Relaxed structures: P63mc AlN(0001)B on P63/mmc MoTe2(0001)

4 cells of AlN(0001)B on 3 of MoTe2(0001), with [2-1-10] along [1-100]; the film is strained by −1.0% and −1.0% in the plane and +0.6% along its normal. The learned potential PET-MAD placed the film on the substrate, for up to three pairs of terminations. DFT then relaxed up to 6 Å on each side of the interface, with the rest of the substrate held and the rest of the film rigid, and the same atoms of each slab alone.

The interface (36 Al, 12 Mo, 36 N and 24 Te atoms), relaxed in r2SCAN+rVV10:
108
Lattice="0 6.1415 0 -5.3187 -3.0708 0 0 0 64" pbc="T T F"
Te -3.551 -2.047 7.725
Te -1.778 1.024 7.725
Te -0.005 4.094 7.725
Mo -1.78 -1.023 9.515
Mo -3.553 2.048 9.515
Mo -0.007 2.048 9.515
Te -3.552 -2.047 11.308
Te -1.779 1.024 11.308
Te -0.006 4.094 11.308
Te -1.773 -1.024 14.786
Te -3.546 2.047 14.786
Te 0 2.047 14.786
Mo -3.546 -2.047 16.582
Mo -1.773 1.024 16.582
Mo 0 4.094 16.582
Te -1.773 -1.024 18.377
Te -3.546 2.047 18.377
Te 0 2.047 18.377
Te -3.546 -2.047 21.906
Te -1.773 1.024 21.906
Te 0 4.094 21.906
Mo -1.773 -1.024 23.701
Mo -3.546 2.047 23.701
Mo 0 2.047 23.701
Te -3.546 -2.047 25.497
Te -1.773 1.024 25.497
Te 0 4.094 25.497
Te -3.545 2.043 28.918
Te -1.772 5.114 28.931
Te -5.318 -1.028 29.124
Mo -1.939 0.935 30.791
Mo -5.309 1.206 30.79
Mo -3.389 3.989 30.791
Te 0.001 2.043 32.351
Te -3.545 2.043 32.689
Te -1.772 5.114 32.658
Al 0 2.041 35.025
N -3.665 -1.031 35.934
N -0.828 0.608 35.934
N -0.828 3.473 35.934
N -3.546 2.041 36.133
Al -1.773 5.111 36.352
Al -4.39 0.579 36.688
Al -1.859 2.04 36.689
Al -4.39 3.502 36.689
N -1.773 5.112 38.373
N -4.435 -2.561 38.556
N -4.435 0.501 38.556
N -1.768 2.041 38.556
Al -3.53 -1.03 39.101
Al -0.894 0.492 39.101
Al -3.546 2.041 39.127
Al -0.894 3.59 39.101
N -3.546 -1.03 41.005
N -0.886 0.505 41.005
N -3.546 2.041 41.005
N -0.886 3.576 41.005
Al -4.432 0.506 41.61
Al -1.773 2.041 41.61
Al -4.432 3.577 41.61
Al -1.773 5.112 41.61
N -4.432 0.506 43.505
N -1.773 2.041 43.505
N -4.432 3.577 43.505
N -1.773 5.112 43.505
Al -3.546 -1.03 44.11
Al -0.886 0.506 44.11
Al -3.546 2.041 44.11
Al -0.886 3.576 44.11
N -3.546 -1.03 46.005
N -0.886 0.505 46.005
N -3.546 2.041 46.005
N -0.886 3.576 46.005
Al -4.432 0.506 46.61
Al -1.773 2.041 46.61
Al -4.432 3.577 46.61
Al -1.773 5.112 46.61
N -4.432 0.506 48.505
N -1.773 2.041 48.505
N -4.432 3.577 48.505
N -1.773 5.112 48.505
Al -3.546 -1.03 49.11
Al -0.886 0.506 49.11
Al -3.546 2.041 49.11
Al -0.886 3.576 49.11
N -3.546 -1.03 51.005
N -0.886 0.505 51.005
N -3.546 2.041 51.005
N -0.886 3.576 51.005
Al -4.432 0.506 51.61
Al -1.773 2.041 51.61
Al -4.432 3.577 51.61
Al -1.773 5.112 51.61
N -4.435 0.505 53.517
N -1.773 2.04 53.473
N -4.435 3.573 53.517
N -1.772 5.11 53.516
Al -3.547 -1.031 54.027
Al -0.908 0.54 54.146
Al -3.504 2.04 54.147
Al -0.909 3.539 54.148
N -3.547 -1.032 56.038
N -0.877 0.481 56.004
N -3.581 2.04 56.003
N -0.875 3.599 56.004
Al -4.453 0.534 56.28
Al -4.455 3.546 56.281
Al -1.74 5.11 56.282

The strained slab of P63mc AlN(0001)B alone (36 Al and 36 N atoms), relaxed in r2SCAN+rVV10:
72
Lattice="0 6.1415 0 -5.3187 -3.0708 0 0 0 34.56" pbc="T T F"
Al -0.001 2.041 6.67
N -3.665 -1.03 7.535
N -0.829 0.608 7.534
N -0.828 3.474 7.535
N -3.547 2.041 7.726
Al -1.774 5.112 7.94
Al -4.383 0.592 8.291
Al -1.873 2.041 8.291
Al -4.384 3.491 8.291
N -1.774 5.112 9.96
N -4.437 -2.558 10.154
N -4.437 0.499 10.154
N -1.766 2.042 10.154
Al -3.53 -1.029 10.704
Al -0.896 0.492 10.704
Al -3.547 2.042 10.729
Al -0.896 3.591 10.704
N -3.547 -1.029 12.604
N -0.887 0.506 12.604
N -3.547 2.041 12.604
N -0.887 3.577 12.604
Al -4.433 0.507 13.209
Al -1.774 2.042 13.209
Al -4.433 3.577 13.209
Al -1.774 5.113 13.209
N -4.433 0.507 15.104
N -1.774 2.042 15.104
N -4.433 3.578 15.104
N -1.774 5.113 15.104
Al -3.546 -1.029 15.709
Al -0.887 0.507 15.709
Al -3.546 2.042 15.709
Al -0.887 3.577 15.709
N -3.547 -1.029 17.604
N -0.887 0.506 17.604
N -3.547 2.041 17.604
N -0.887 3.577 17.604
Al -4.433 0.507 18.209
Al -1.774 2.042 18.209
Al -4.433 3.577 18.209
Al -1.774 5.113 18.209
N -4.433 0.507 20.104
N -1.774 2.042 20.104
N -4.433 3.578 20.104
N -1.774 5.113 20.104
Al -3.546 -1.029 20.709
Al -0.887 0.507 20.709
Al -3.546 2.042 20.709
Al -0.887 3.577 20.709
N -3.547 -1.029 22.604
N -0.887 0.506 22.604
N -3.547 2.041 22.604
N -0.887 3.577 22.604
Al -4.433 0.507 23.209
Al -1.774 2.042 23.209
Al -4.433 3.577 23.209
Al -1.774 5.113 23.209
N -4.436 0.506 25.116
N -1.774 2.04 25.072
N -4.436 3.574 25.116
N -1.773 5.111 25.115
Al -3.548 -1.03 25.626
Al -0.909 0.541 25.745
Al -3.505 2.04 25.746
Al -0.91 3.54 25.747
N -3.549 -1.031 27.637
N -0.878 0.482 27.603
N -3.582 2.041 27.602
N -0.876 3.6 27.603
Al -4.454 0.535 27.879
Al -4.455 3.546 27.88
Al -1.741 5.111 27.882

The interface (36 Al, 12 Mo, 36 N and 24 Te atoms), relaxed in r2SCAN+rVV10:
108
Lattice="0 6.1415 0 -5.3187 -3.0708 0 0 0 64" pbc="T T F"
Te -3.551 -2.047 7.3
Te -1.778 1.024 7.3
Te -0.005 4.094 7.3
Mo -1.78 -1.023 9.089
Mo -3.553 2.048 9.089
Mo -0.007 2.048 9.089
Te -3.552 -2.047 10.883
Te -1.779 1.024 10.883
Te -0.006 4.094 10.883
Te -1.773 -1.024 14.361
Te -3.546 2.047 14.361
Te 0 2.047 14.361
Mo -3.546 -2.047 16.156
Mo -1.773 1.024 16.156
Mo 0 4.094 16.156
Te -1.773 -1.024 17.952
Te -3.546 2.047 17.952
Te 0 2.047 17.952
Te -3.546 -2.047 21.481
Te -1.773 1.024 21.481
Te 0 4.094 21.481
Mo -1.773 -1.024 23.276
Mo -3.546 2.047 23.276
Mo 0 2.047 23.276
Te -3.546 -2.047 25.071
Te -1.773 1.024 25.071
Te 0 4.094 25.071
Te -5.313 -1.018 28.522
Te -1.767 -1.018 28.524
Te -3.54 2.053 28.531
Mo -3.545 -2.033 30.317
Mo -1.758 1.031 30.318
Mo 0 4.092 30.318
Te -5.314 -1.017 32.139
Te -1.768 -1.017 32.088
Te -3.541 2.054 32.081
N -2.662 0.54 34.961
N -5.292 2.062 34.96
N -2.659 3.578 34.96
Al -3.361 -1.013 35.503
Al -0.968 0.372 35.503
Al -3.538 2.06 35.455
Al -0.965 3.749 35.504
N -3.556 -1.012 37.383
N -0.87 0.54 37.383
N -3.538 2.06 37.409
N -0.869 3.58 37.383
Al -5.311 -1.011 37.994
Al -2.662 0.543 37.969
Al -5.289 2.06 37.969
Al -2.662 3.577 37.969
N -5.311 -1.011 39.882
N -2.65 0.522 39.874
N -5.314 2.06 39.874
N -2.65 3.598 39.873
Al -3.538 -1.011 40.476
Al -0.878 0.525 40.476
Al -3.538 2.06 40.476
Al -0.878 3.595 40.476
N -3.538 -1.011 42.371
N -0.878 0.525 42.371
N -3.538 2.06 42.371
N -0.878 3.596 42.371
Al -5.311 -1.011 42.975
Al -2.651 0.524 42.975
Al -5.311 2.06 42.975
Al -2.651 3.595 42.975
N -5.311 -1.011 44.87
N -2.651 0.524 44.87
N -5.311 2.059 44.87
N -2.651 3.595 44.87
Al -3.538 -1.011 45.476
Al -0.878 0.525 45.476
Al -3.538 2.06 45.476
Al -0.878 3.595 45.476
N -3.538 -1.011 47.371
N -0.878 0.525 47.371
N -3.538 2.06 47.371
N -0.878 3.596 47.371
Al -5.311 -1.011 47.975
Al -2.651 0.524 47.975
Al -5.311 2.06 47.975
Al -2.651 3.595 47.975
N -5.311 -1.011 49.87
N -2.651 0.524 49.87
N -5.311 2.059 49.87
N -2.651 3.595 49.87
Al -3.538 -1.011 50.476
Al -0.878 0.525 50.476
Al -3.538 2.06 50.476
Al -0.878 3.595 50.476
N -3.523 -1.039 52.378
N -0.88 0.523 52.353
N -3.524 2.086 52.378
N -0.911 3.594 52.378
Al -5.302 -0.994 52.918
Al -2.673 0.523 52.917
Al -5.302 2.04 52.918
Al -2.652 3.594 53.136
N -2.632 0.521 54.779
N -0.006 2.038 54.78
N -0.006 5.147 54.781
Al -0.881 0.523 55.026
N -2.655 3.592 55.273
Al -3.646 -0.831 55.633
Al -3.646 1.875 55.632
Al -0.668 3.593 55.636
N -4.426 0.52 56.726

The strained slab of P63mc AlN(0001)B alone (36 Al and 36 N atoms), relaxed in r2SCAN+rVV10:
72
Lattice="0 6.1415 0 -5.3187 -3.0708 0 0 0 35.84" pbc="T T F"
N -2.661 0.548 7.056
N -5.286 2.064 7.056
N -2.661 3.58 7.056
Al -3.536 2.064 7.52
Al -3.317 -1.007 7.583
Al -0.986 0.34 7.583
Al -0.986 3.789 7.583
N -3.56 -1.006 9.456
N -0.864 0.551 9.456
N -3.535 2.065 9.488
N -0.864 3.58 9.456
Al -2.662 0.552 10.037
Al -5.282 2.065 10.037
Al -2.662 3.578 10.037
Al -5.308 -1.006 10.072
N -2.646 0.526 11.942
N -5.313 2.066 11.942
N -2.647 3.605 11.943
N -5.308 -1.005 11.954
Al -3.535 -1.005 12.545
Al -0.876 0.531 12.545
Al -3.535 2.066 12.545
Al -0.876 3.601 12.545
N -3.535 -1.005 14.44
N -0.876 0.531 14.44
N -3.535 2.066 14.44
N -0.876 3.602 14.44
Al -5.308 -1.005 15.045
Al -2.649 0.53 15.045
Al -5.308 2.066 15.045
Al -2.649 3.601 15.045
N -5.308 -1.005 16.94
N -2.649 0.53 16.94
N -5.308 2.065 16.94
N -2.649 3.601 16.94
Al -3.535 -1.005 17.545
Al -0.876 0.531 17.545
Al -3.535 2.066 17.545
Al -0.876 3.601 17.545
N -3.535 -1.005 19.44
N -0.876 0.531 19.44
N -3.535 2.066 19.44
N -0.876 3.602 19.44
Al -5.308 -1.005 20.045
Al -2.649 0.53 20.045
Al -5.308 2.066 20.045
Al -2.649 3.601 20.045
N -5.308 -1.005 21.94
N -2.649 0.53 21.94
N -5.308 2.065 21.94
N -2.649 3.601 21.94
Al -3.535 -1.005 22.545
Al -0.876 0.531 22.545
Al -3.535 2.066 22.545
Al -0.876 3.601 22.545
N -3.521 -1.033 24.447
N -0.877 0.529 24.422
N -3.521 2.092 24.448
N -0.909 3.6 24.447
Al -5.299 -0.988 24.987
Al -2.67 0.529 24.987
Al -5.299 2.046 24.988
Al -2.65 3.6 25.206
N -2.63 0.527 26.849
N -0.004 2.044 26.849
N -0.004 5.153 26.851
Al -0.878 0.528 27.096
N -2.652 3.598 27.343
Al -3.644 -0.825 27.702
Al -3.643 1.881 27.702
Al -0.666 3.599 27.705
N -4.423 0.526 28.796
